Relaxed crystal structures

Pr3Rh2Tl3 (P-62m), relaxed in r2SCAN:
{"group": "P-62m", "cell": {"a": 7.76, "c": 3.901}, "sites": [["Pr", "3f", 0.4146, 0, 0], ["Rh", "2d", "1/3", "2/3", 0.5], ["Tl", "3g", 0.7578, 0, 0.5]]}

Y3Rh2Cd3 (P-62m), relaxed in r2SCAN:
{"group": "P-62m", "cell": {"a": 7.507, "c": 3.68}, "sites": [["Y", "3f", 0.4244, 0, 0], ["Rh", "2d", "1/3", "2/3", 0.5], ["Cd", "3g", 0.7712, 0, 0.5]]}

Dy3Pd2Hg3 (P-62m), relaxed in r2SCAN:
{"group": "P-62m", "cell": {"a": 7.514, "c": 3.676}, "sites": [["Dy", "3f", 0.4102, 0, 0], ["Pd", "2d", "1/3", "2/3", 0.5], ["Hg", "3g", 0.7622, 0, 0.5]]}

Lu3Rh2In3 (P-62m), relaxed in r2SCAN:
{"group": "P-62m", "cell": {"a": 7.493, "c": 3.537}, "sites": [["Lu", "3f", 0.4223, 0, 0], ["Rh", "2d", "1/3", "2/3", 0.5], ["In", "3g", 0.7653, 0, 0.5]]}

Hf3Rh2In3 (P-62m), relaxed in r2SCAN:
{"group": "P-62m", "cell": {"a": 7.42, "c": 3.287}, "sites": [["Hf", "3f", 0.4227, 0, 0], ["Rh", "2d", "1/3", "2/3", 0.5], ["In", "3g", 0.7675, 0, 0.5]]}

Lu3Pd2In3 (P-62m), relaxed in r2SCAN:
{"group": "P-62m", "cell": {"a": 7.582, "c": 3.546}, "sites": [["Lu", "3f", 0.4186, 0, 0], ["Pd", "2d", "1/3", "2/3", 0.5], ["In", "3g", 0.766, 0, 0.5]]}
